Relaxed structures from a DFT study of these cases:
- an O vacancy with added H near the interface of amorphous Al2O3 on amorphous InGaZnO4
- an O vacancy near the interface of amorphous Al2O3 on amorphous InGaZnO4

They can include metastable forms and reference structures, such as a clean host or a free molecule. Learned potentials proposed many of the starting structures, and made any amorphous part.

A periodic cell (Al52Ga20HIn20O157Zn20, charge +3), relaxed in HSE06:
270
Lattice="11 0 0 0 11 0 0 0 25.6374" pbc="T T T"
H 8.991 6.736 0.069
O 7.593 9.377 0.201
O 0.199 9.94 0.397
In 2.615 3.956 0.451
O 5.791 7.242 0.528
Zn 3.415 0.566 0.673
Zn 6.422 10.686 0.794
Ga 5.704 5.356 0.997
In 3.737 7.629 0.967
O 1.507 7.797 0.951
O 5.82 3.184 1.105
O 9.132 4.404 1.235
O 3.859 5.478 1.167
In 9.37 9.06 1.201
In 0.284 6.189 1.344
Zn 10.731 3.134 1.432
O 10.779 1.203 1.613
O 2.97 2.226 1.621
O 3.354 9.794 1.557
Zn 1.503 9.606 1.904
O 5.574 0.274 2.344
O 0.933 4.418 2.257
Ga 5.97 2.062 2.508
O 9.727 7.277 2.547
O 6.491 5.568 2.752
O 8.848 10.297 2.755
Zn 8.487 5.505 2.864
O 4.458 7.74 3.025
Ga 10.351 0.29 3.14
O 7.552 1.754 3.36
Ga 2.975 2.041 3.442
O 1.203 6.735 3.533
O 0.421 9.704 3.477
In 4.303 9.894 3.504
O 4.783 2.617 3.85
Zn 5.157 4.667 3.955
Ga 1.476 4.867 3.979
Ga 10.79 7.885 3.963
O 2.874 0.338 4.053
Zn 8.888 2.743 4.125
Zn 3.033 7.118 4.205
O 9.357 4.516 4.322
In 6.139 7.379 4.33
O 1.83 3.029 4.436
In 7.532 10.837 4.354
O 3.356 5.196 4.5
O 6.067 9.434 4.496
O 10.251 1.393 4.606
Zn 1.629 10.143 5.026
O 7.975 6.991 5.126
O 3.047 8.826 5.092
O 6.415 4.108 5.374
Ga 5.69 2.433 5.598
Zn 0.271 2.873 5.686
O 10.742 8.098 5.723
O 0.956 4.967 5.838
O 8.85 10.162 5.827
O 6.738 1.014 5.95
In 8.317 5.112 6.019
O 5.131 6.832 6.133
In 2.863 4.098 6.355
O 4.142 2.347 6.573
In 8.812 8.272 6.748
Zn 0.409 6.569 6.767
O 0.996 10.749 6.758
In 9.944 0.517 6.919
In 3.993 8.357 6.918
Zn 2.771 0.945 7.119
O 9.77 2.64 7.056
O 1.562 2.598 7.197
O 4.285 10.452 7.285
O 9.528 6.298 7.405
Zn 5.688 5.552 7.54
O 1.888 7.704 7.596
In 6.518 10.881 7.728
O 7.448 4.542 7.826
O 7.1 8.846 7.868
Ga 0.954 9.29 7.925
O 4.065 4.532 7.975
O 8.478 0.49 8.442
O 10.239 8.964 8.5
O 6.104 1.948 8.612
In 8.101 2.651 8.557
Ga 4.441 2.768 8.556
In 0.288 3.079 8.77
Zn 8.618 5.617 9.047
O 4.285 8.386 9.024
O 3.368 1.23 9.101
Ga 3.974 10.29 9.172
O 10.994 1.054 9.298
O 2.072 9.818 9.349
O 5.985 6.173 9.411
O 9.54 3.906 9.627
Zn 2.39 7.696 9.595
In 6.351 8.234 9.723
O 5.733 10.477 9.854
Zn 1.679 0.574 10.07
O 1.659 3.873 10.068
Ga 10.067 8.03 10.124
O 8.419 7.146 10.256
O 4.56 3.461 10.379
O 0.6 7.078 10.415
In 9.446 0.31 10.473
Ga 4.784 5.311 10.481
Zn 6.127 1.377 10.578
O 8.028 1.847 10.671
O 3.272 6.449 10.783
Ga 2.919 3.007 11.186
O 9.836 9.451 11.351
In 1.373 5.452 11.517
O 2.183 1.418 11.696
In 9.295 3.206 11.681
O 3.391 9.334 11.896
Zn 7.559 6.351 11.99
O 5.917 8.495 11.973
O 5.436 5.959 12.138
Ga 4.246 7.531 12.065
O 5.243 1.247 12.264
O 10.208 1.295 12.325
O 10.826 4.39 12.403
O 7.989 4.57 12.43
Zn 5 10.354 12.395
O 2.853 4.266 12.485
Ga 0.946 1.252 13.033
Ga 9.832 8.857 13.128
O 8.303 7.761 13.237
Ga 2.247 9.064 13.332
Zn 4.329 4.875 13.481
O 0.534 8.089 13.486
O 3.204 7.334 13.558
Ga 5.943 2.026 13.735
Ga 6.699 8.454 13.802
O 7.81 2.192 13.871
O 1.364 10.679 13.871
O 5.849 3.818 14.071
Al 0.053 4.109 14.126
Al 7.728 4.074 14.101
O 6.251 10.203 14.072
O 0.826 2.535 14.309
O 1.202 5.396 14.413
O 9.483 9.947 14.564
In 9.2 1.026 14.871
O 9.441 3.968 14.88
Al 0.722 6.996 14.902
O 7.392 5.568 15.066
O 3.087 9.27 15.077
O 5.676 7.603 15.191
O 4.049 5.692 15.34
Al 3.69 7.55 15.345
O 5.271 1.434 15.39
Al 1.852 10.396 15.629
O 10.16 7.197 15.666
Al 6.134 10.918 15.681
O 2.947 3.351 15.798
Al 5.751 5.611 15.836
Al 2.342 5.035 15.941
Al 1.276 2.457 16.112
Al 8.581 6.434 16.084
O 2.018 6.994 16.096
Al 9.73 8.951 16.076
O 7.775 0.233 16.269
O 2.133 0.95 16.282
O 8.094 8.204 16.308
O 10.408 1.826 16.38
Al 4.476 2.728 16.408
O 0.396 9.6 16.355
O 0.552 4.135 16.491
Al 9.747 3.526 16.725
O 5.647 4.051 16.807
O 5.489 9.745 16.785
Al 6.406 8.163 16.912
O 7.994 2.758 17.207
O 8.852 5.095 17.244
O 4.062 7.673 17.287
O 6.601 6.33 17.352
Al 7.21 4.268 17.619
O 2.629 10.112 17.673
Al 7.838 1.12 17.795
O 2.526 5.159 17.771
Al 4.134 9.335 17.804
O 4.175 1.857 17.902
Al 2.598 6.882 18.012
Al 2.534 0.979 18.143
O 1.42 2.436 18.119
Al 0.889 9.542 18.071
Al 1.075 4.263 18.412
O 10.079 9.022 18.496
O 10.174 3.408 18.607
O 1.306 7.932 18.622
O 6.406 0.506 18.652
O 6.705 8.436 18.683
O 9.261 0.781 18.772
Al 10.823 1.748 18.821
O 0.04 5.687 18.838
O 0.754 0.12 18.88
Al 7.146 6.723 19.104
Al 10.592 7.364 19.24
O 7.406 4.652 19.343
Al 9.408 4.981 19.257
Al 4.994 1.419 19.427
O 8.866 6.765 19.375
O 4.537 9.341 19.553
Al 9.431 10.245 19.622
Al 6.347 9.921 19.718
O 3.253 6.84 19.85
O 3.291 0.781 19.884
O 1.869 4.131 20.179
O 5.796 6.283 20.209
O 5.878 2.722 20.379
O 7.93 10.188 20.462
O 0.392 1.787 20.591
Al 4.853 7.745 20.561
Al 6.058 4.543 20.688
O 2.028 9.638 20.71
Al 0.908 0.045 20.753
Al 2.965 5.339 20.835
O 5.513 0.252 20.915
O 0.145 7.402 20.932
O 9.713 4.742 21.042
Al 1.946 7.847 21.002
Al 3.703 10.34 20.951
O 10.364 10.249 21.074
O 6.217 8.67 21.326
Al 1.315 2.985 21.404
O 4.335 4.459 21.572
Al 6.503 1.599 21.661
Al 0.173 5.758 21.826
O 3.696 8.335 21.811
O 1.972 6.241 21.954
Al 7.525 9.541 22.043
O 8.162 2.2 22.126
Al 8.691 3.937 22.205
O 7.078 4.742 22.199
O 2.629 2.313 22.457
O 0.984 0.118 22.584
O 0.626 4.045 22.579
Al 4.08 3.229 22.84
O 3.771 10.851 22.788
O 8.928 9.052 22.924
Al 10.479 10.117 22.87
O 7.071 0.096 23
O 5.491 2.129 23.074
Al 2.362 0.765 23.323
O 10.333 6.054 23.346
Al 4.224 8.08 23.449
Al 6.602 5.798 23.545
O 5.115 6.615 23.512
Al 5.33 10.957 23.619
Al 8.365 1.272 23.671
Al 9.607 7.579 23.711
O 0.176 8.66 23.712
O 9.215 3.843 23.918
O 7.748 7.077 24.03
O 9.852 0.436 24.121
O 5.529 9.213 24.062
Al 10.984 4.268 24.181
O 4.053 3.398 24.611
O 2.981 8.369 24.645
Al 6.657 8.151 24.949
O 1.942 0.585 25.006
O 7.49 2.071 25.016
Al 5.632 2.528 25.027
O 6.636 4.746 25.026
Al 1.292 8.711 25.03
O 5.155 0.732 25.238
O 0.227 2.696 25.194
O 1.056 5.145 25.321
Al 0.177 0.87 25.447
Ga 8.18 3.769 25.446
O 9.741 7.335 25.593

A periodic cell (Al52Ga20HIn20O157Zn20, charge +3), relaxed in HSE06:
270
Lattice="11 0 0 0 11 0 0 0 25.6374" pbc="T T T"
H 8.963 6.762 0.055
O 7.618 9.432 0.177
In 2.702 4.009 0.415
O 0.21 9.896 0.364
O 5.848 7.3 0.583
Zn 3.446 0.574 0.696
Zn 6.46 10.739 0.801
O 5.815 3.183 1.049
Ga 5.787 5.404 1.031
In 3.78 7.663 0.99
O 1.543 7.803 0.963
O 3.926 5.513 1.168
In 9.377 9.112 1.196
Zn 10.949 3.074 1.364
In 0.315 6.226 1.382
O 10.946 1.142 1.532
O 9.12 3.903 1.452
O 2.964 2.269 1.598
O 3.353 9.799 1.572
Zn 1.5 9.639 1.889
O 5.477 0.356 2.253
O 0.935 4.465 2.286
Ga 5.91 2.119 2.498
O 9.734 7.386 2.585
O 8.85 10.412 2.716
O 6.498 5.607 2.803
Ga 10.387 0.365 3.082
O 4.458 7.794 3.063
Zn 8.428 5.967 3.268
Ga 2.959 2.101 3.426
Zn 8.937 3.022 3.366
O 7.428 1.901 3.456
O 0.437 9.769 3.489
In 4.336 9.963 3.501
O 1.191 6.782 3.552
O 4.747 2.702 3.85
O 2.89 0.392 4.035
Zn 5.124 4.757 3.99
Ga 1.438 4.898 4.018
Ga 10.837 7.981 3.987
Zn 3.02 7.165 4.228
O 10.153 1.657 4.314
O 9.336 4.607 4.332
In 7.645 0.012 4.421
In 6.093 7.505 4.395
O 6.161 9.563 4.423
O 1.818 3.055 4.451
O 3.308 5.249 4.537
Zn 1.664 10.222 5.022
O 7.953 6.967 5.067
O 3.059 8.879 5.11
O 6.271 4.216 5.509
Ga 5.671 2.471 5.585
Zn 0.134 2.813 5.607
O 10.724 8.11 5.752
O 0.892 4.955 5.856
O 8.933 10.24 5.875
O 6.699 1.053 6.009
In 8.301 5.014 6.045
O 5.119 6.889 6.151
In 2.794 4.051 6.346
O 4.116 2.33 6.575
In 8.796 8.296 6.737
Zn 0.355 6.548 6.769
O 1.006 10.735 6.773
In 3.945 8.358 6.957
Zn 2.747 0.941 7.13
O 9.735 2.574 7.12
In 9.965 0.46 7.184
O 1.479 2.554 7.15
O 4.257 10.447 7.325
O 9.461 6.313 7.392
Zn 5.652 5.482 7.463
O 1.869 7.667 7.6
In 6.452 10.892 7.75
O 7.067 8.855 7.827
O 7.441 4.505 7.858
Ga 0.95 9.25 7.901
O 4.005 4.522 7.965
Ga 4.404 2.763 8.545
O 10.223 8.985 8.492
O 8.391 0.441 8.564
O 6.065 1.943 8.647
In 8.068 2.631 8.6
In 0.255 3.083 8.744
O 3.321 1.23 9.111
Zn 8.583 5.619 9.052
O 4.254 8.381 9.055
Ga 3.937 10.283 9.215
O 10.92 1.028 9.291
O 5.951 6.162 9.349
O 2.034 9.8 9.352
O 9.527 3.916 9.641
Zn 2.356 7.693 9.616
In 6.334 8.215 9.691
O 5.696 10.468 9.89
Zn 1.624 0.561 10.052
O 1.624 3.859 10.055
Ga 10.04 8.046 10.125
O 8.384 7.166 10.243
O 4.531 3.457 10.367
Ga 4.76 5.308 10.434
O 0.562 7.073 10.406
In 9.384 0.316 10.558
Zn 6.085 1.399 10.594
O 7.994 1.881 10.722
O 3.245 6.435 10.78
Ga 2.891 2.996 11.17
O 9.827 9.447 11.376
In 1.359 5.444 11.507
O 2.138 1.411 11.669
In 9.291 3.233 11.691
O 3.396 9.322 11.877
Zn 7.531 6.36 11.99
O 5.925 8.472 11.977
O 5.425 5.939 12.097
Ga 4.249 7.516 12.05
O 5.22 1.243 12.281
O 10.187 1.296 12.363
O 10.828 4.392 12.419
O 7.988 4.591 12.444
Zn 5.022 10.337 12.372
O 2.835 4.249 12.477
Ga 0.944 1.246 13.039
O 8.308 7.748 13.246
Ga 9.839 8.838 13.155
Ga 2.261 9.054 13.322
Zn 4.323 4.862 13.46
O 0.548 8.078 13.486
O 3.218 7.326 13.551
Ga 5.941 2.026 13.739
Ga 6.707 8.447 13.809
O 7.806 2.195 13.88
O 1.379 10.671 13.86
O 5.846 3.821 14.073
Al 0.063 4.106 14.141
Al 7.731 4.072 14.108
O 6.266 10.199 14.066
O 0.838 2.531 14.309
O 1.214 5.392 14.421
O 9.497 9.933 14.588
In 9.208 1.019 14.86
O 9.447 3.963 14.884
Al 0.737 6.994 14.908
O 7.401 5.56 15.076
O 3.108 9.265 15.064
O 5.687 7.592 15.192
O 4.059 5.683 15.331
Al 3.706 7.543 15.338
O 5.28 1.425 15.392
Al 1.873 10.391 15.613
O 10.178 7.192 15.678
Al 6.147 10.911 15.677
O 2.957 3.342 15.796
Al 5.757 5.596 15.834
Al 2.357 5.028 15.938
Al 1.286 2.447 16.111
Al 8.6 6.424 16.083
O 2.039 6.992 16.094
Al 9.747 8.944 16.118
O 7.787 0.232 16.263
O 2.151 0.941 16.273
O 8.104 8.187 16.313
O 0.429 9.588 16.34
O 10.416 1.816 16.375
Al 4.489 2.724 16.405
O 0.56 4.123 16.49
Al 9.755 3.517 16.729
O 5.659 4.042 16.809
O 5.509 9.734 16.783
Al 6.417 8.145 16.913
O 8.006 2.759 17.213
O 8.869 5.091 17.25
O 4.081 7.664 17.286
O 6.607 6.312 17.361
Al 7.221 4.273 17.624
O 2.657 10.107 17.671
Al 7.856 1.117 17.788
O 2.535 5.15 17.766
Al 4.157 9.324 17.804
O 4.194 1.854 17.899
Al 2.615 6.872 18.008
Al 2.557 0.973 18.132
O 1.433 2.421 18.11
Al 0.919 9.53 18.051
Al 1.087 4.247 18.411
O 10.086 9.008 18.446
O 6.426 0.498 18.642
O 10.191 3.395 18.611
O 1.315 7.921 18.606
O 6.717 8.423 18.684
O 9.28 0.769 18.763
Al 10.841 1.734 18.819
O 0.772 0.099 18.871
O 0.058 5.668 18.857
Al 7.168 6.714 19.108
Al 10.617 7.351 19.235
Al 9.42 4.967 19.273
Al 5.022 1.422 19.42
O 7.43 4.651 19.352
O 8.889 6.761 19.383
O 4.555 9.33 19.556
Al 9.458 10.228 19.598
Al 6.369 9.914 19.713
O 3.269 6.824 19.837
O 3.31 0.782 19.875
O 1.896 4.101 20.169
O 5.827 6.277 20.226
O 5.912 2.719 20.379
O 7.961 10.164 20.447
O 0.416 1.764 20.584
Al 4.873 7.732 20.559
Al 0.941 0.022 20.737
Al 6.096 4.542 20.711
O 2.072 9.617 20.712
Al 2.983 5.319 20.816
O 5.54 0.251 20.895
O 0.173 7.393 20.93
Al 3.732 10.35 20.927
Al 1.978 7.824 21.022
O 10.401 10.214 21.046
O 9.715 4.727 21.06
O 6.23 8.669 21.325
Al 1.336 2.963 21.401
O 4.36 4.454 21.556
Al 6.534 1.589 21.655
Al 0.182 5.742 21.823
O 3.716 8.252 21.83
O 1.984 6.202 21.946
Al 7.561 9.512 22.028
O 8.191 2.188 22.143
O 7.108 4.727 22.246
Al 8.726 3.924 22.262
O 2.656 2.296 22.454
O 1.01 0.101 22.569
O 0.632 4.025 22.566
O 3.801 10.822 22.747
Al 4.11 3.221 22.813
Al 10.515 10.086 22.845
O 8.973 9.036 22.904
O 7.09 0.065 22.978
O 5.511 2.116 23.055
Al 2.401 0.733 23.303
O 10.339 6.031 23.346
Al 4.26 8.016 23.463
Al 6.68 5.786 23.611
O 5.169 6.566 23.593
Al 5.348 10.909 23.594
Al 8.384 1.224 23.662
Al 9.643 7.569 23.72
O 0.218 8.63 23.7
O 9.242 3.807 23.993
O 7.788 7.118 24.039
O 5.544 9.182 24.048
O 9.884 0.408 24.098
Al 0.021 4.226 24.183
O 4.104 3.42 24.577
O 3.017 8.329 24.651
O 2.003 0.486 24.982
O 7.473 1.994 24.999
Al 5.627 2.466 25.001
Al 6.686 8.174 24.962
Al 1.331 8.697 25.025
O 0.359 2.645 25.113
O 6.818 4.828 25.14
O 5.14 0.699 25.194
Al 0.247 0.825 25.384
O 1.047 5.125 25.354
Ga 8.208 3.634 25.546
O 9.756 7.311 25.63

A periodic cell (Al52Ga20HIn20O157Zn20, charge +2, net moment 1 μB), relaxed in HSE06:
270
Lattice="11 0 0 0 11 0 0 0 25.6374" pbc="T T T"
Ga 8.328 3.699 0.088
H 8.754 6.15 0.166
O 7.571 9.528 0.164
O 0.324 9.948 0.25
In 2.638 3.988 0.448
O 5.797 7.242 0.583
Zn 6.762 0.139 0.718
Zn 3.517 0.592 0.701
O 9.108 5.468 0.759
Ga 5.726 5.345 1.049
In 3.7 7.614 1.001
O 1.429 7.751 0.971
O 5.773 3.244 1.13
In 9.358 9.09 1.112
O 3.869 5.49 1.188
In 0.152 6.156 1.363
Zn 10.989 2.923 1.538
O 3.33 9.799 1.544
O 3.011 2.267 1.629
O 9.064 2.967 1.58
O 0.29 1 1.687
Zn 1.457 9.718 1.865
O 5.666 0.331 2.305
O 0.924 4.436 2.267
Ga 5.813 2.149 2.55
O 8.773 10.573 2.517
O 9.664 7.42 2.602
O 6.426 5.591 2.83
O 4.35 7.742 3.041
Ga 10.349 0.314 3.092
Zn 8.4 5.945 3.168
Ga 2.858 2.068 3.439
In 4.275 9.917 3.449
Zn 8.843 2.912 3.499
O 0.388 9.732 3.493
O 1.104 6.741 3.572
O 7.202 2.015 3.732
O 4.619 2.693 3.879
O 2.853 0.352 4.023
Zn 5.05 4.71 4.001
Ga 1.399 4.888 4.011
Ga 10.776 7.976 3.992
Zn 2.923 7.141 4.216
In 7.41 10.934 4.195
O 9.304 4.58 4.287
In 6.005 7.394 4.351
O 6.026 9.444 4.418
O 10.113 1.494 4.472
O 1.707 3.03 4.45
O 3.249 5.222 4.553
O 7.879 6.905 5.046
Zn 1.62 10.21 5.037
O 2.973 8.844 5.097
Ga 5.665 2.421 5.537
O 6.206 4.197 5.52
O 8.784 10.082 5.536
Zn 0.119 3 5.685
O 10.653 8.106 5.768
O 6.588 0.923 5.949
O 0.876 4.971 5.875
In 8.268 4.979 6.018
O 5.04 6.868 6.146
In 2.788 4.05 6.382
In 9.778 0.588 6.502
O 4.106 2.322 6.591
In 8.687 8.253 6.634
O 0.838 10.771 6.729
Zn 0.294 6.558 6.791
In 3.838 8.328 6.941
O 9.678 2.659 6.998
Zn 2.684 0.973 7.167
O 1.453 2.586 7.214
O 4.137 10.422 7.298
Zn 5.628 5.45 7.428
O 9.401 6.309 7.394
O 1.739 7.732 7.626
In 6.365 10.84 7.676
O 7.399 4.463 7.825
O 7.055 8.836 7.819
Ga 0.821 9.343 7.933
O 3.997 4.509 7.992
O 8.443 0.442 8.152
In 8.074 2.57 8.51
O 6.075 1.896 8.646
Ga 4.416 2.741 8.564
O 10.126 9.058 8.63
In 0.248 3.058 8.861
Zn 8.542 5.527 9.046
O 4.186 8.359 9.033
O 3.323 1.201 9.135
Ga 3.881 10.256 9.193
O 5.907 6.147 9.313
O 1.969 9.804 9.365
O 10.962 1.11 9.537
O 9.424 3.797 9.629
Zn 2.272 7.643 9.605
In 6.282 8.174 9.662
O 5.692 10.406 9.791
O 1.701 3.922 10.021
In 9.364 10.939 9.991
Ga 9.997 7.915 10.148
Zn 1.649 0.53 10.181
O 8.336 7.076 10.234
O 4.543 3.451 10.371
Ga 4.71 5.309 10.409
O 0.51 6.958 10.41
Zn 6.13 1.26 10.561
O 8.082 1.504 10.595
O 3.224 6.451 10.792
Ga 2.892 3.022 11.178
O 9.772 9.386 11.307
In 1.274 5.38 11.616
O 2.182 1.438 11.743
In 9.179 2.862 11.715
O 3.389 9.368 11.892
Zn 7.544 6.271 11.969
Ga 4.229 7.53 12.023
O 5.896 8.494 11.958
O 5.446 5.946 12.064
O 10.906 3.815 12.174
O 5.272 1.23 12.258
O 8.096 4.511 12.403
Zn 5.005 10.344 12.431
O 2.879 4.26 12.499
O 10.165 1.177 12.803
Ga 0.985 1.308 13.119
Ga 9.809 8.899 13.093
O 8.309 7.732 13.208
Zn 4.367 4.886 13.45
Ga 2.281 9.122 13.359
O 3.249 7.348 13.549
O 0.56 8.249 13.451
Ga 5.961 2.047 13.713
O 0.757 5.569 13.75
O 7.813 2.208 13.825
Ga 6.705 8.427 13.762
Al 0.011 4.017 13.919
O 1.514 10.759 13.947
O 5.883 3.845 14.066
Al 7.776 4.067 14.078
O 6.269 10.175 14.075
O 1.021 2.649 14.347
O 9.48 9.919 14.56
Al 0.71 6.975 14.706
In 9.316 1.042 14.78
O 9.496 3.934 14.855
O 7.474 5.569 15.055
O 3.091 9.222 15.141
O 5.739 7.589 15.211
Al 3.679 7.502 15.335
O 5.338 1.434 15.383
O 4.131 5.681 15.364
O 10.228 7.219 15.605
Al 1.921 10.428 15.684
Al 6.215 10.921 15.671
Al 5.837 5.633 15.825
O 3.067 3.377 15.864
O 2.002 6.777 15.875
Al 8.68 6.448 16.04
Al 9.809 8.953 16.015
Al 1.365 2.518 16.116
Al 2.506 5.024 16.13
O 7.856 0.283 16.227
O 2.204 0.996 16.322
O 8.192 8.199 16.342
O 10.51 1.891 16.369
Al 4.601 2.736 16.413
O 0.424 9.66 16.386
O 0.716 4.252 16.461
Al 9.834 3.568 16.695
O 5.751 4.067 16.805
O 5.552 9.739 16.783
Al 6.508 8.177 16.901
O 8.091 2.807 17.218
O 8.941 5.139 17.23
O 3.995 7.673 17.286
O 6.65 6.349 17.368
Al 7.301 4.315 17.625
O 2.682 10.15 17.688
Al 7.932 1.157 17.757
Al 4.173 9.336 17.78
O 4.265 1.895 17.91
O 2.63 5.193 17.909
O 1.499 2.494 18.147
Al 0.927 9.579 18.092
Al 2.614 1.03 18.153
Al 2.677 6.896 18.194
Al 1.117 4.298 18.464
O 6.486 0.548 18.606
O 10.276 3.462 18.593
O 1.346 7.951 18.576
O 10.161 9.059 18.59
O 6.772 8.465 18.68
O 9.341 0.824 18.764
Al 10.902 1.784 18.823
O 0.828 0.156 18.915
O 0.105 5.73 18.881
Al 7.217 6.755 19.113
Al 9.476 5.015 19.292
Al 10.661 7.407 19.284
Al 5.095 1.48 19.423
O 7.489 4.707 19.355
O 8.934 6.798 19.426
O 4.586 9.359 19.549
Al 9.495 10.305 19.649
Al 6.405 9.971 19.671
O 3.361 0.841 19.88
O 3.281 6.875 19.942
O 5.865 6.335 20.23
O 1.884 4.181 20.252
O 5.958 2.788 20.391
O 7.973 10.254 20.442
O 0.445 1.809 20.619
Al 4.918 7.788 20.612
Al 6.152 4.604 20.739
Al 0.972 0.064 20.784
O 2.119 9.663 20.751
O 5.587 0.32 20.867
Al 2.996 5.367 20.912
Al 3.793 10.424 20.923
O 0.235 7.425 20.98
O 9.793 4.728 21.066
Al 2.022 7.881 21.146
O 10.416 10.297 21.113
O 6.246 8.749 21.336
Al 1.338 3.013 21.452
O 4.399 4.525 21.59
Al 6.545 1.666 21.705
Al 0.2 5.766 21.898
O 3.75 8.286 21.886
Al 7.522 9.666 22.024
O 2.004 6.241 22.063
O 8.217 2.25 22.16
Al 8.795 3.977 22.308
O 7.202 4.827 22.256
O 2.686 2.355 22.461
O 1.062 0.106 22.627
O 0.626 4.043 22.653
O 3.88 10.898 22.745
Al 4.123 3.306 22.858
O 8.909 9.116 22.871
Al 10.503 10.162 22.905
O 7.066 0.166 23.01
O 5.574 2.305 23.077
Al 2.466 0.786 23.309
O 10.179 6.066 23.318
Al 4.277 8.012 23.515
O 5.252 6.601 23.571
Al 9.53 7.626 23.564
Al 8.435 1.37 23.728
Al 6.737 5.789 23.682
O 0.108 8.596 23.722
Al 5.369 10.921 23.699
O 9.282 3.672 24.05
O 9.909 0.469 24.125
O 5.521 9.195 24.108
O 7.861 7.126 24.244
Al 0.046 4.092 24.289
O 4.078 3.496 24.612
O 2.966 8.266 24.648
O 2.121 0.604 24.983
Al 5.686 2.643 25.008
Al 1.272 8.611 25.03
O 7.478 1.982 25.104
O 6.741 4.658 25.091
Al 6.667 8.218 25.069
O 5.168 0.827 25.213
O 0.432 2.612 25.246
O 1.029 5.141 25.325
Al 0.373 0.796 25.449
